Relaxed point defects in SnSSr3 (Pnma)

Each is one defect in a periodic cell, named by the atoms that it adds and removes. Nearby atoms may have rearranged, and its site needn't be the most stable one. Unless it was free, the lattice is the bulk crystal's, which may come from another functional.

One interstitial H atom (HS12Sn12Sr36, charge +1), relaxed in r2SCAN:
61
Lattice="-8.289 0 7.7065 0 -11.1436 7.7065 8.289 11.1436 7.7065" pbc="T T T"
S -0.001 0.019 3.814
Sr 0.303 -2.784 4.633
Sr 2.577 0.551 5.215
Sr 2.584 5.007 5.201
Sr -1.608 -6.2 6.209
Sr -1.627 0.612 6.199
Sr -3.84 -2.786 6.834
H 0.777 1.048 7.193
Sn 0.604 -8.358 7.468
Sn 0.582 2.867 7.498
S -4.153 0.005 7.662
S 4.12 0.004 7.674
S 4.121 5.586 7.661
Sn -0.632 -2.765 7.836
Sr -4.5 2.777 8.52
Sr 3.924 2.803 8.469
Sr 1.561 -4.957 9.08
Sr 1.611 -0.685 9.143
Sr -6.71 -0.622 9.098
Sr 1.677 6.285 9.204
Sr -2.56 -4.938 10.057
Sr -2.56 -0.634 10.065
Sr 5.736 6.213 10.078
Sr 5.732 10.531 10.06
Sr -0.342 -8.358 10.641
Sr -0.305 2.779 10.865
Sn 3.513 -2.807 11.336
Sn -4.76 -2.779 11.369
Sn 3.523 8.382 11.353
S -0.006 -5.59 11.503
S -0.005 -0.025 11.509
S 0.003 5.583 11.515
Sn -3.532 -8.362 11.68
Sn -3.536 2.776 11.72
Sn 4.736 2.789 11.675
Sr 0.296 -2.811 12.34
Sr 0.311 8.372 12.363
Sr -5.75 -10.513 12.955
Sr -5.76 -6.213 12.96
Sr 2.546 0.61 12.961
Sr 2.546 4.952 12.981
Sr -1.693 -6.197 13.836
Sr -1.616 0.578 13.919
Sr 6.681 0.632 13.915
Sr -1.589 4.986 13.948
Sr 4.459 -2.775 14.534
Sr -3.854 -2.803 14.572
Sn 0.583 2.76 15.158
S -4.161 -5.596 15.376
S 4.132 0.002 15.364
S 4.133 5.573 15.375
Sn -0.618 -2.872 15.55
Sn -0.628 8.354 15.55
Sr 3.803 2.785 16.193
Sr 1.576 -0.624 16.803
Sr 1.589 6.209 16.825
Sr -2.554 -4.953 17.779
Sr -2.563 -0.632 17.786
Sr -0.334 2.784 18.376
S -0.016 0 19.211
S -0.01 5.57 19.219

One interstitial H atom (HS12Sn12Sr36, atomic moments summing to 0.4 μB), relaxed in r2SCAN:
61
Lattice="-8.289 0 7.7065 0 -11.1436 7.7065 8.289 11.1436 7.7065" pbc="T T T"
S 0.01 -5.57 3.882
S -0.037 -0.023 3.935
Sr 0.313 -2.796 4.737
Sr 2.556 0.549 5.295
Sr 2.583 5.139 5.261
Sr -1.6 -6.236 6.265
Sr -1.599 0.67 6.466
Sr -3.841 -2.829 6.809
Sn 0.819 2.899 7.287
Sn 0.626 -8.357 7.593
S -4.293 -0.126 7.664
S 4.195 5.609 7.692
Sn -0.625 -2.761 7.926
Sr 3.94 2.81 8.468
Sr -4.363 2.681 8.574
H -2.008 1.562 8.814
Sr 1.575 -4.995 9.114
Sr 1.63 6.2 9.129
Sr -6.752 -0.639 9.18
Sr 1.657 -0.644 9.179
Sr -2.575 -0.581 10.033
Sr -2.56 -4.94 10.095
Sr 5.766 6.202 10.107
Sr 5.727 10.544 10.166
Sr -0.52 2.736 10.406
Sr -0.274 -8.362 10.851
Sn 3.513 8.333 11.331
Sn -4.756 -2.791 11.438
Sn 3.514 -2.738 11.396
S -0.004 -5.524 11.53
S -0.001 0.082 11.512
S -0.012 5.49 11.482
Sn 4.778 2.768 11.703
Sn -3.511 -8.364 11.79
Sn -3.597 2.833 11.872
Sr 0.264 -2.726 12.316
Sr 0.32 8.319 12.345
Sr -5.768 -10.531 13.01
Sr -5.726 -6.21 13.045
Sr 2.535 0.665 13.014
Sr 2.53 4.887 12.975
Sr -1.583 -6.099 13.932
Sr -1.576 0.632 13.941
Sr -1.548 4.948 13.95
Sr 6.709 0.606 13.993
Sr -3.823 -2.799 14.622
Sr 4.481 -2.75 14.613
Sn 0.613 2.781 15.304
S -4.122 -0.005 15.408
S 4.149 0.028 15.43
S 4.13 5.552 15.399
S -4.108 -5.617 15.457
Sn -0.599 -2.786 15.557
Sn -0.601 8.341 15.552
Sr 3.821 2.791 16.299
Sr 1.59 -0.613 16.855
Sr 1.59 6.193 16.87
Sr -2.562 -4.86 17.833
Sr -2.546 -0.573 17.83
Sr -0.295 2.782 18.487
S -0.004 -0.022 19.275
